Relaxed structures from a DFT study of an O vacancy holding one H in amorphous In-Ga-Zn oxide (In:Ga:Zn = 2:3:1)

They can include metastable forms and reference structures, such as a clean host or a free molecule. Learned potentials proposed many of the starting structures, and made any amorphous part.

A periodic cell (Ga36HIn24O101Zn12, net moment 1 μB), relaxed in HSE06:
174
Lattice="13.1329 0 0 0 13.1329 0 0 0 13.1329" pbc="T T T"
O 3.821 1.949 0.315
O 9.544 3.762 0.259
Ga 9.927 1.908 0.427
O 12.508 9.03 0.412
Ga 5.096 9.504 0.373
In 7.41 3.765 0.504
Ga 3.97 12.435 0.505
O 0.448 0.034 0.613
In 7.481 7.227 0.585
O 10.286 11.517 0.637
Ga 7.069 0.053 0.831
Ga 12.765 1.618 0.827
O 11.8 5.328 0.839
O 3.659 5.189 0.869
In 8.306 10.362 1.02
O 8.192 1.53 1.158
Zn 2.704 6.831 1.188
In 12.591 7.229 1.202
O 0.712 3.01 1.345
O 6.577 8.981 1.407
O 1.957 10.63 1.405
O 4.79 11.047 1.367
O 9.294 6.716 1.524
O 11.128 0.994 1.62
O 3.834 8.428 1.604
Ga 10.014 4.982 1.689
O 5.82 3.244 1.825
O 3.294 0.072 2.044
Ga 4.377 1.666 2.047
O 7.455 11.879 2.086
O 1.01 6.249 2.222
O 6.181 6.411 2.163
Ga 11.033 12.258 2.151
In 1.313 12.4 2.415
O 5.912 0.696 2.468
O 8.306 4.288 2.479
Zn 13.03 4.451 2.462
In 4.607 4.764 2.72
Ga 2.904 9.708 2.654
O 12.517 11.301 2.737
O 9.328 9.834 2.761
Zn 5.401 8.066 2.912
Zn 9.845 8.027 2.969
In 7.242 2.28 3.141
O 3.498 2.85 3.156
O 11.107 4.823 3.247
O 11.864 8.035 3.184
In 5.635 11.733 3.211
O 1.438 8.826 3.494
O 9.879 12.412 3.609
O 0.888 0.865 3.722
In 7.547 5.864 3.679
Ga 12.83 9.694 3.739
O 3.394 6.323 3.806
Ga 1.676 6.996 3.804
Ga 1.862 2.383 3.862
O 4.166 10.197 3.869
O 0.93 3.907 4.047
Ga 8.812 10.878 4.171
O 8.884 2.127 4.293
O 5.796 4.929 4.403
O 8.841 7.265 4.408
O 1.87 11.669 4.438
Zn 11.852 6.52 4.453
Ga 10.062 0.809 4.608
O 6.976 10.667 4.556
O 5.734 7.881 4.821
O 11.43 2.101 4.875
In 10.185 3.803 4.911
O 4.714 12.568 4.92
O 6.113 2.386 4.979
O 0.575 6.434 5.125
Ga 3.443 11.279 5.381
Ga 1.381 0.037 5.475
O 8.314 4.716 5.463
O 12.565 10.082 5.463
In 4.564 1.295 5.649
O 2.48 1.693 5.633
In 4.592 6.217 5.588
Ga 5.974 9.511 5.634
Ga 1.025 4.738 5.669
O 9.645 10.565 5.785
O 11.064 5.588 5.909
Ga 6.739 3.819 5.985
Zn 9.276 6.409 6.085
O 10.369 0.15 6.302
In 11.509 11.546 6.325
O 2.664 4.519 6.498
O 4.35 10.026 6.473
O 13.036 0.252 6.554
Ga 11.559 1.684 6.682
Zn 8.819 9.267 6.784
O 0.103 3.599 6.857
O 5.699 5.027 6.934
O 2.542 12.251 6.894
O 3.528 7.143 7.097
O 10.421 3.332 7.152
O 6.939 9.334 7.212
Zn 1.874 2.725 7.283
O 7.459 2.602 7.404
O 9.378 7.657 7.493
O 4.771 1.227 7.697
Ga 3.647 8.855 7.676
In 11.912 4.922 7.77
O 0.52 6.263 8.018
O 1.882 9.229 8.043
Zn 1.437 11.092 8.06
Ga 8.935 3.384 8.214
In 2.594 5.652 8.286
O 12.581 11.466 8.318
O 11.621 1.369 8.463
Ga 13.007 0.187 8.627
Ga 6.25 1.821 8.612
O 8.299 5.07 8.573
O 1.423 1.357 8.733
Ga 0.793 7.938 8.723
In 6.25 5.444 8.849
In 3.418 0.179 8.927
Ga 8.999 6.729 9.019
Ga 6.566 8.948 8.966
O 2.417 3.72 9.241
O 10.812 5.908 9.17
O 4.722 8.794 9.203
O 5.859 3.448 9.418
O 7.154 7.26 9.426
O 4.309 5.668 9.641
O 12.488 8.658 9.581
O 4.73 11.847 9.729
O 2.051 11.939 9.78
O 7.061 0.646 9.861
O 9.283 2.678 9.888
Ga 4.122 3.574 10.004
O 1.98 7.052 10.018
O 7.546 10.118 10.038
Ga 1.091 2.69 10.097
Zn 12.179 10.624 10.051
O 12.535 3.501 10.167
Ga 11.44 7.284 10.196
O 4.168 1.65 10.383
O 9.702 7.839 10.408
O 12.522 0.198 10.5
In 11.188 1.838 10.451
In 3.94 7.684 10.826
Ga 8.068 1.763 10.922
Ga 3.528 10.981 10.869
In 6.417 11.818 10.93
Ga 8.95 9.39 11.019
O 10.36 10.64 11.075
O 2.726 9.376 11.289
Ga 1.122 6.467 11.532
O 12.396 6.454 11.504
O 1.455 1.918 11.696
O 0.033 10.935 11.736
In 1.029 12.893 11.701
O 9.574 1.021 11.844
O 4.22 3.856 11.819
O 5.15 10.383 11.883
Ga 5.018 1.831 12.023
O 6.808 2.502 12.039
O 1.232 4.723 12.042
Zn 9.658 12.234 11.993
In 12.268 4.386 12.142
O 2.881 12.099 12.249
Ga 4.809 5.454 12.507
H 5.074 7.95 12.476
O 7.801 11.976 12.514
O 11.685 2.408 12.614
O 6.656 5.548 12.698
O 8.493 8.877 12.715
O 5.532 0.125 12.795
In 1.3 9.649 12.805
Zn 11.557 10.44 12.807
O 1.512 7.512 12.97
In 2.346 3.323 13.082

A periodic cell (Ga36HIn24O101Zn12, charge -1), relaxed in r2SCAN:
174
Lattice="13.1329 0 0 0 13.1329 0 0 0 13.1329" pbc="T T T"
O 9.528 3.783 0.233
O 3.79 1.936 0.294
Ga 9.921 1.928 0.425
Ga 5.252 9.48 0.427
In 7.369 3.793 0.474
O 12.515 9.094 0.477
Ga 3.978 12.406 0.501
O 0.433 0.026 0.6
In 7.359 7.293 0.562
O 10.302 11.558 0.646
Ga 7.065 0.054 0.843
Ga 12.775 1.631 0.809
O 3.614 5.17 0.833
O 11.768 5.337 0.827
In 8.372 10.388 1.107
O 8.194 1.541 1.157
Zn 2.723 6.842 1.171
In 12.605 7.237 1.165
O 0.718 3.018 1.349
O 2.007 10.64 1.398
O 4.87 11.061 1.362
O 9.198 6.724 1.547
O 11.135 1.026 1.628
O 3.874 8.425 1.574
Ga 9.972 5.006 1.675
O 6.682 9.094 1.677
O 5.789 3.227 1.806
O 3.298 0.061 2.037
Ga 4.37 1.672 2.027
O 1.008 6.22 2.201
O 6.12 6.442 2.18
O 7.541 11.942 2.158
Ga 11.057 12.284 2.167
O 5.906 0.685 2.441
Zn 12.997 4.461 2.441
In 1.324 12.393 2.404
O 8.276 4.284 2.474
Ga 2.924 9.678 2.64
In 4.607 4.79 2.672
O 12.541 11.308 2.726
O 9.467 9.876 2.823
Zn 9.83 8.022 2.952
Zn 5.428 8.13 2.986
In 7.254 2.284 3.109
O 3.488 2.838 3.165
O 11.083 4.853 3.233
O 11.86 8.023 3.17
In 5.686 11.704 3.221
O 1.434 8.812 3.461
O 0.87 0.848 3.716
In 7.534 5.904 3.664
Ga 12.814 9.683 3.709
O 9.938 12.417 3.654
Ga 1.835 2.379 3.831
O 3.386 6.327 3.788
Ga 1.659 6.975 3.785
O 4.191 10.145 3.868
O 0.878 3.89 4.028
Ga 8.846 10.886 4.216
O 8.895 2.142 4.292
O 5.794 4.9 4.382
O 8.851 7.29 4.43
O 1.894 11.651 4.436
Zn 11.819 6.536 4.451
Ga 10.089 0.837 4.619
O 7.008 10.641 4.599
O 11.463 2.132 4.855
In 10.182 3.821 4.899
O 5.762 7.839 4.883
O 4.729 12.541 4.918
O 6.133 2.346 4.95
O 0.551 6.427 5.112
O 12.56 10.076 5.44
Ga 3.462 11.248 5.383
Ga 1.394 0.02 5.467
O 8.306 4.733 5.452
In 4.546 1.296 5.609
O 2.46 1.688 5.628
In 4.559 6.164 5.585
Ga 0.974 4.718 5.651
Ga 6.008 9.478 5.683
Ga 6.736 3.8 5.94
O 11.064 5.598 5.922
O 9.641 10.595 5.855
Zn 9.26 6.408 6.105
O 10.387 0.197 6.319
In 11.522 11.571 6.306
O 2.637 4.512 6.443
O 13.047 0.245 6.541
O 4.371 10.014 6.498
Ga 11.617 1.733 6.67
Zn 8.841 9.264 6.826
O 0.076 3.552 6.855
O 5.671 4.956 6.917
O 2.553 12.235 6.9
O 10.421 3.337 7.147
O 3.488 7.141 7.067
Zn 1.875 2.707 7.284
O 6.96 9.319 7.267
O 7.466 2.572 7.364
O 9.407 7.652 7.517
O 4.768 1.22 7.671
Ga 3.645 8.834 7.695
In 11.892 4.9 7.812
O 0.474 6.258 7.994
O 1.869 9.224 8.025
Zn 1.432 11.084 8.063
Ga 8.921 3.368 8.19
In 2.555 5.633 8.25
O 12.574 11.454 8.308
O 11.641 1.386 8.454
O 8.306 5.073 8.506
Ga 12.999 0.17 8.627
Ga 6.26 1.794 8.584
O 1.407 1.326 8.736
Ga 0.777 7.933 8.715
In 6.251 5.402 8.827
In 3.411 0.161 8.912
Ga 8.988 6.723 9.04
Ga 6.549 8.925 9.018
O 2.38 3.676 9.184
O 10.788 5.898 9.229
O 4.704 8.745 9.231
O 5.915 3.396 9.447
O 7.146 7.225 9.448
O 4.276 5.524 9.497
O 12.472 8.678 9.564
O 4.719 11.816 9.722
O 7.061 0.613 9.845
O 2.03 11.922 9.783
O 9.262 2.68 9.875
Ga 4.125 3.577 9.953
O 1.959 7.033 9.983
Ga 1.07 2.69 10.087
O 12.506 3.524 10.123
O 7.524 10.109 10.081
Zn 12.171 10.645 10.054
Ga 11.421 7.317 10.206
O 4.139 1.645 10.362
In 11.168 1.83 10.445
O 9.681 7.864 10.426
O 12.484 0.165 10.501
Ga 8.041 1.758 10.908
In 3.936 7.618 10.901
Ga 3.527 10.939 10.871
In 6.39 11.822 10.971
Ga 8.939 9.414 11.068
O 10.359 10.663 11.085
O 2.692 9.345 11.256
Ga 1.117 6.486 11.519
O 12.381 6.509 11.531
O 1.417 1.932 11.7
O 0.029 10.936 11.729
In 1.034 12.899 11.684
O 9.557 1.029 11.84
O 4.209 3.875 11.781
O 5.125 10.354 11.907
Ga 4.991 1.849 12.005
O 6.792 2.477 12.04
O 1.201 4.73 11.998
Zn 9.65 12.249 12.004
In 12.224 4.411 12.111
O 2.874 12.07 12.25
Ga 4.739 5.563 12.399
O 11.677 2.415 12.598
O 7.8 11.974 12.554
O 6.599 5.525 12.692
H 5.761 8.071 12.745
O 5.523 0.119 12.765
O 8.53 8.925 12.778
In 1.314 9.664 12.806
Zn 11.566 10.475 12.815
O 1.469 7.514 12.988
In 2.362 3.378 13.072

A periodic cell (Ga36HIn24O101Zn12, charge -1), relaxed in HSE06:
174
Lattice="13.1329 0 0 0 13.1329 0 0 0 13.1329" pbc="T T T"
O 9.521 3.774 0.243
O 3.817 1.972 0.298
Ga 9.913 1.924 0.425
O 12.508 9.061 0.437
Ga 5.242 9.485 0.441
In 7.373 3.794 0.478
Ga 3.983 12.411 0.499
O 0.434 0.034 0.604
In 7.354 7.298 0.565
O 10.298 11.544 0.652
Ga 7.059 0.06 0.838
Ga 12.765 1.629 0.804
O 3.635 5.181 0.839
O 11.77 5.357 0.817
In 8.364 10.389 1.112
O 8.188 1.537 1.157
Zn 2.725 6.845 1.157
In 12.614 7.237 1.18
O 0.697 3.034 1.306
O 1.979 10.629 1.402
O 4.842 11.061 1.38
O 9.197 6.721 1.523
O 11.129 1.014 1.618
O 3.871 8.431 1.582
Ga 9.978 5.01 1.662
O 6.678 9.101 1.667
O 5.81 3.239 1.821
O 3.284 0.08 2.012
Ga 4.372 1.675 2.027
O 7.513 11.937 2.135
O 1.013 6.235 2.209
O 6.133 6.451 2.188
Ga 11.047 12.281 2.169
Zn 13.015 4.453 2.441
In 1.324 12.399 2.4
O 5.9 0.691 2.451
O 8.291 4.278 2.471
Ga 2.923 9.688 2.639
In 4.613 4.793 2.676
O 12.535 11.309 2.722
O 9.438 9.876 2.831
Zn 9.823 8.022 2.933
Zn 5.442 8.134 2.987
In 7.243 2.279 3.114
O 3.489 2.853 3.141
O 11.086 4.839 3.221
O 11.86 8.032 3.162
In 5.684 11.707 3.22
O 1.44 8.814 3.473
In 7.543 5.874 3.643
O 0.897 0.851 3.718
Ga 12.821 9.691 3.713
O 9.925 12.419 3.655
O 3.392 6.323 3.808
Ga 1.673 6.981 3.793
Ga 1.869 2.372 3.856
O 4.187 10.157 3.867
O 0.894 3.872 4.028
Ga 8.853 10.884 4.235
O 8.876 2.131 4.291
O 5.797 4.918 4.377
Zn 11.831 6.519 4.424
O 8.846 7.26 4.391
O 1.895 11.656 4.425
Ga 10.068 0.832 4.631
O 7.011 10.665 4.608
O 11.433 2.128 4.863
In 10.171 3.816 4.886
O 5.763 7.877 4.891
O 4.731 12.536 4.915
O 6.11 2.361 4.958
O 0.554 6.407 5.098
O 8.308 4.72 5.446
O 12.55 10.098 5.433
Ga 3.457 11.249 5.376
Ga 1.398 0.017 5.468
In 4.57 1.267 5.643
O 2.49 1.676 5.63
Ga 0.982 4.705 5.644
In 4.599 6.204 5.578
Ga 6.002 9.511 5.693
Ga 6.739 3.803 5.943
O 11.05 5.597 5.895
O 9.649 10.599 5.87
Zn 9.256 6.421 6.075
O 10.392 0.189 6.321
In 11.529 11.577 6.322
O 13.049 0.251 6.538
O 2.617 4.485 6.467
O 4.353 10.009 6.494
Ga 11.605 1.735 6.674
O 0.059 3.561 6.844
O 5.698 4.991 6.903
Zn 8.825 9.298 6.867
O 2.549 12.229 6.885
O 10.417 3.344 7.145
O 3.491 7.13 7.058
Zn 1.861 2.706 7.286
O 6.944 9.363 7.282
O 7.463 2.578 7.373
O 9.363 7.651 7.5
O 4.785 1.183 7.69
Ga 3.637 8.822 7.688
In 11.886 4.929 7.759
O 0.484 6.259 7.986
O 1.867 9.216 8.027
Zn 1.448 11.084 8.066
Ga 8.925 3.368 8.196
In 2.555 5.626 8.243
O 12.584 11.466 8.314
O 11.642 1.387 8.455
O 8.298 5.058 8.549
Ga 13.004 0.181 8.627
Ga 6.267 1.791 8.595
O 1.417 1.326 8.735
Ga 0.776 7.927 8.713
In 6.244 5.396 8.823
In 3.425 0.164 8.944
Ga 8.978 6.72 9.025
Ga 6.536 8.921 9.021
O 2.374 3.68 9.202
O 10.792 5.912 9.175
O 4.693 8.737 9.227
O 5.895 3.396 9.429
O 7.134 7.221 9.421
O 4.271 5.521 9.48
O 12.467 8.661 9.56
O 4.724 11.819 9.749
O 2.049 11.927 9.784
O 7.065 0.616 9.854
O 9.27 2.658 9.87
Ga 4.117 3.586 9.957
O 1.954 7.033 9.984
Ga 1.076 2.676 10.095
O 7.519 10.091 10.091
Zn 12.172 10.629 10.052
O 12.52 3.499 10.166
Ga 11.416 7.296 10.194
O 4.144 1.652 10.37
In 11.177 1.835 10.446
O 9.677 7.847 10.418
O 12.508 0.19 10.501
Ga 8.052 1.752 10.913
In 3.92 7.619 10.895
Ga 3.528 10.945 10.891
In 6.396 11.805 10.974
Ga 8.94 9.396 11.071
O 10.354 10.65 11.084
O 2.701 9.35 11.28
Ga 1.112 6.479 11.515
O 12.384 6.469 11.493
O 1.438 1.923 11.703
O 0.031 10.938 11.731
In 1.032 12.898 11.695
O 9.565 1.024 11.841
O 4.213 3.887 11.778
O 5.126 10.368 11.93
Ga 5.003 1.859 12.004
O 6.803 2.483 12.038
O 1.217 4.735 12.018
Zn 9.642 12.239 12.011
In 12.26 4.393 12.136
O 2.871 12.079 12.255
Ga 4.747 5.564 12.405
O 7.791 11.982 12.543
O 11.666 2.417 12.604
O 6.603 5.526 12.711
O 5.52 0.129 12.779
H 5.757 8.062 12.751
O 8.523 8.932 12.783
In 1.303 9.658 12.806
Zn 11.56 10.463 12.813
O 1.463 7.511 12.98
In 2.368 3.37 13.066

A periodic cell (Ga36HIn24O101Zn12, charge +1), relaxed in r2SCAN:
174
Lattice="13.1329 0 0 0 13.1329 0 0 0 13.1329" pbc="T T T"
O 3.878 1.933 0.322
O 12.648 9.017 0.367
Ga 4.01 12.195 0.409
Ga 9.906 1.907 0.533
In 7.396 4.02 0.475
O 0.41 0.005 0.618
O 10.373 11.535 0.628
O 9.484 3.743 0.678
In 8.108 7.274 0.68
Ga 7.09 13.087 0.721
Ga 5.333 9.125 0.82
Ga 12.723 1.593 0.875
O 11.883 5.23 0.88
In 8.435 10.35 1.109
O 5.103 10.905 1.098
O 8.212 1.377 1.179
Zn 2.62 6.608 1.179
O 2.976 4.756 1.298
In 12.229 7.367 1.379
O 2.034 10.614 1.372
O 0.789 2.84 1.562
O 5.428 6.272 1.574
O 10.112 7.16 1.571
O 11.127 0.987 1.702
O 3.76 8.395 1.701
O 6.946 8.736 1.7
O 6.064 3.259 1.839
Ga 10.11 5.194 1.802
Ga 4.263 1.413 2.021
O 3.335 12.94 1.953
O 8.209 5.537 2.15
O 7.507 11.869 2.077
O 0.832 6.508 2.24
Ga 11.016 12.224 2.214
O 5.875 0.59 2.349
Zn 13.077 4.635 2.408
In 1.284 12.339 2.391
In 4.556 4.532 2.564
Ga 2.869 9.714 2.71
O 9.528 10.005 2.857
O 12.509 11.325 2.89
In 7.238 2.044 3.071
Zn 4.883 7.521 3.06
In 5.674 11.686 3.173
O 3.534 2.559 3.261
Zn 9.936 8.223 3.331
Ga 1.647 2.459 3.354
O 11.123 5.033 3.366
O 11.924 8.253 3.555
O 9.836 12.539 3.631
O 0.875 0.86 3.656
O 1.477 8.965 3.715
O 3.311 6.468 3.835
Ga 1.586 7.109 3.841
O 4.217 10.258 3.802
O 0.958 4.009 3.955
In 7.379 6.262 3.968
Ga 12.922 9.84 4.008
O 8.988 2.346 4.054
O 5.698 5.023 4.219
Ga 8.821 11.001 4.224
O 1.891 11.704 4.411
Ga 10.116 0.983 4.527
O 7.003 10.666 4.558
Zn 11.869 6.65 4.678
O 5.816 7.723 4.744
O 8.831 7.563 4.75
O 4.73 12.653 4.847
O 11.505 2.208 4.881
O 6.17 2.375 4.904
In 10.276 3.916 4.967
O 0.602 6.455 5.215
Ga 1.37 0.133 5.415
O 8.305 4.801 5.359
Ga 3.502 11.346 5.351
In 4.455 1.432 5.498
Ga 6.003 9.414 5.547
Ga 1.046 4.716 5.63
In 4.371 5.94 5.629
O 2.419 1.692 5.748
O 12.811 10.361 5.762
O 9.701 10.572 5.791
Ga 6.852 3.741 5.941
O 11.081 5.632 6.061
O 10.268 0.327 6.256
Zn 9.261 6.324 6.312
O 2.731 4.601 6.415
O 4.385 9.986 6.371
In 11.369 11.706 6.438
O 13.01 0.264 6.516
Zn 8.85 9.076 6.539
Ga 11.596 1.721 6.704
O 5.736 4.897 6.846
O 0.138 3.631 6.861
O 2.507 12.174 6.858
O 3.561 7.149 7.105
O 6.983 9.211 7.118
O 10.463 3.342 7.185
Zn 1.036 10.844 7.204
Zn 1.852 2.704 7.304
O 7.538 2.575 7.356
O 4.795 1.221 7.603
O 9.523 7.698 7.593
Ga 3.664 8.879 7.645
In 11.958 4.899 7.925
O 1.88 9.274 8.001
O 0.502 6.278 8.09
Ga 8.962 3.401 8.23
In 2.573 5.68 8.299
O 12.527 11.479 8.301
O 8.352 5.139 8.356
O 11.628 1.304 8.478
Ga 6.255 1.833 8.538
Ga 13.055 0.132 8.697
In 3.349 0.194 8.755
O 1.377 1.377 8.766
In 6.272 5.447 8.764
Ga 0.828 7.976 8.755
Ga 6.6 8.929 8.902
Ga 9.03 6.759 9.083
O 2.42 3.69 9.152
O 4.758 8.807 9.158
O 10.801 5.877 9.335
O 5.955 3.439 9.418
O 7.18 7.242 9.397
O 4.323 5.575 9.542
O 12.512 8.691 9.597
O 1.93 12.104 9.726
O 7.116 0.702 9.822
O 4.715 11.804 9.776
O 9.282 2.778 9.935
Ga 4.163 3.583 9.928
O 2.039 7.102 10.006
Zn 12.239 10.654 10.049
Ga 1.101 2.745 10.118
O 12.501 3.517 10.106
O 7.49 10.131 10.066
Ga 11.457 7.34 10.25
O 4.206 1.656 10.332
In 11.177 1.821 10.463
O 9.712 7.897 10.46
O 12.451 0.144 10.561
Ga 3.223 11.091 10.591
In 6.507 11.979 10.769
In 4.026 7.676 10.852
Ga 8.053 1.855 10.952
Ga 8.991 9.492 11.012
O 10.419 10.721 11.047
O 2.97 9.471 11.301
Ga 1.172 6.458 11.524
O 12.436 6.536 11.576
O 1.407 1.928 11.722
O 0.146 10.892 11.715
In 1.013 12.912 11.718
O 4.054 3.853 11.769
O 9.557 1.081 11.878
O 1.204 4.669 11.911
Ga 5.024 1.776 12.004
H 4.292 4.792 11.959
Zn 9.73 12.284 12.004
O 6.787 2.545 12.093
In 12.24 4.439 12.088
O 2.892 12.06 12.174
O 5.567 8.295 12.361
O 7.831 11.936 12.423
O 7.217 5.829 12.579
O 5.538 0.008 12.652
O 11.669 2.459 12.682
Ga 5.402 6.408 12.808
O 1.936 7.498 12.786
O 8.795 8.991 12.765
In 1.437 9.57 12.772
Zn 11.657 10.445 12.794
In 2.322 3.309 13.092

A periodic cell (Ga36HIn24O101Zn12, charge +1), relaxed in HSE06:
174
Lattice="13.1329 0 0 0 13.1329 0 0 0 13.1329" pbc="T T T"
O 3.954 2.024 0.318
In 7.393 4.045 0.445
O 12.638 9.02 0.377
Ga 4.008 12.169 0.431
Ga 9.897 1.903 0.539
O 0.407 0.005 0.623
O 10.366 11.525 0.647
O 9.462 3.737 0.69
In 8.106 7.282 0.673
Ga 7.091 13.071 0.723
Ga 12.717 1.591 0.864
O 11.876 5.237 0.872
Ga 5.354 9.132 0.872
In 8.446 10.335 1.139
O 8.214 1.352 1.188
Zn 2.621 6.62 1.188
O 5.092 10.907 1.156
O 2.92 4.755 1.321
In 12.225 7.368 1.369
O 2.033 10.624 1.391
O 0.787 2.839 1.53
O 5.335 6.271 1.468
O 10.116 7.158 1.547
O 11.124 0.982 1.693
O 3.771 8.416 1.73
O 6.973 8.721 1.728
O 6.117 3.286 1.839
Ga 10.101 5.201 1.789
O 3.301 12.983 1.913
Ga 4.264 1.414 2.004
O 8.195 5.569 2.119
O 7.494 11.853 2.067
Ga 11.007 12.235 2.224
O 0.809 6.53 2.255
O 5.868 0.594 2.37
Zn 13.095 4.647 2.383
In 1.278 12.351 2.402
In 4.558 4.512 2.486
Ga 2.877 9.729 2.728
O 9.528 10.012 2.883
O 12.504 11.341 2.896
In 7.232 2.044 3.066
Zn 4.865 7.46 3.063
O 3.529 2.576 3.215
In 5.693 11.693 3.202
Ga 1.653 2.479 3.284
Zn 9.934 8.218 3.308
O 11.091 5.019 3.356
O 11.918 8.256 3.551
O 0.905 0.884 3.654
O 1.465 8.991 3.719
O 9.835 12.534 3.652
O 4.213 10.296 3.816
O 0.942 3.993 3.939
O 3.276 6.508 3.862
Ga 1.563 7.14 3.852
In 7.377 6.242 3.963
Ga 12.904 9.845 4.001
O 8.952 2.32 4.089
O 5.641 5.107 4.125
Ga 8.834 10.993 4.26
O 1.909 11.743 4.423
Ga 10.086 0.971 4.561
Zn 11.871 6.618 4.635
O 7.016 10.675 4.581
O 8.832 7.519 4.695
O 5.831 7.735 4.728
O 11.469 2.198 4.895
O 6.149 2.411 4.9
O 4.757 12.654 4.872
In 10.265 3.907 4.962
O 0.588 6.439 5.205
O 8.304 4.784 5.347
Ga 1.382 0.162 5.41
Ga 3.514 11.356 5.366
In 4.492 1.413 5.543
Ga 6.004 9.406 5.547
Ga 1.063 4.705 5.604
In 4.361 5.921 5.613
O 12.804 10.38 5.75
O 2.47 1.669 5.795
O 9.709 10.592 5.834
Ga 6.901 3.701 5.976
O 11.068 5.624 6.035
O 10.273 0.314 6.281
Zn 9.278 6.37 6.257
O 2.734 4.603 6.401
O 4.382 9.966 6.366
O 13.018 0.273 6.51
In 11.391 11.717 6.454
Ga 11.589 1.717 6.715
Zn 8.846 9.162 6.666
O 0.147 3.645 6.847
O 5.771 4.897 6.792
O 2.525 12.154 6.879
O 3.58 7.125 7.104
O 6.965 9.242 7.14
O 10.472 3.344 7.191
Zn 1.044 10.832 7.192
Zn 1.844 2.702 7.314
O 7.564 2.545 7.375
O 4.828 1.168 7.634
O 9.495 7.695 7.59
Ga 3.66 8.856 7.633
In 11.963 4.928 7.87
O 1.875 9.246 7.98
O 0.517 6.27 8.086
Ga 8.984 3.392 8.249
In 2.572 5.661 8.289
O 12.54 11.485 8.307
O 8.34 5.108 8.387
O 11.634 1.3 8.487
Ga 6.275 1.807 8.562
Ga 13.059 0.134 8.707
In 3.352 0.162 8.745
In 6.259 5.418 8.729
O 1.388 1.354 8.77
Ga 0.834 7.961 8.759
Ga 6.577 8.908 8.914
O 2.411 3.666 9.149
Ga 9.013 6.738 9.069
O 4.738 8.801 9.162
O 10.806 5.878 9.283
O 5.961 3.416 9.403
O 7.16 7.216 9.36
O 4.319 5.504 9.465
O 12.505 8.669 9.584
O 1.956 12.103 9.748
O 7.133 0.679 9.843
O 4.729 11.795 9.813
O 9.299 2.749 9.942
Ga 4.168 3.572 9.931
O 2.035 7.095 10.012
Ga 1.109 2.717 10.122
O 12.517 3.484 10.148
O 7.501 10.105 10.061
Zn 12.25 10.632 10.05
Ga 11.447 7.318 10.23
O 4.22 1.664 10.361
In 11.193 1.817 10.473
O 9.699 7.869 10.455
O 12.479 0.161 10.57
Ga 3.232 11.092 10.622
In 6.532 11.946 10.754
In 4.009 7.706 10.873
Ga 8.076 1.833 10.963
Ga 8.996 9.468 11.019
O 10.417 10.703 11.05
O 2.947 9.475 11.322
Ga 1.162 6.469 11.53
O 12.425 6.513 11.548
O 1.433 1.925 11.733
O 4.024 3.97 11.749
O 0.148 10.891 11.722
In 1.023 12.909 11.732
H 4.133 4.936 11.808
O 9.573 1.069 11.888
O 1.201 4.688 11.935
Ga 5.063 1.73 12.006
Zn 9.72 12.265 12.021
O 6.807 2.537 12.089
In 12.263 4.427 12.099
O 2.896 12.059 12.194
O 5.623 8.386 12.39
O 7.82 11.938 12.409
O 7.207 5.85 12.565
O 11.658 2.468 12.694
Ga 5.418 6.497 12.729
O 5.534 13.124 12.686
O 1.879 7.51 12.816
O 8.798 8.999 12.778
In 1.424 9.579 12.799
Zn 11.651 10.444 12.795
In 2.351 3.328 13.065
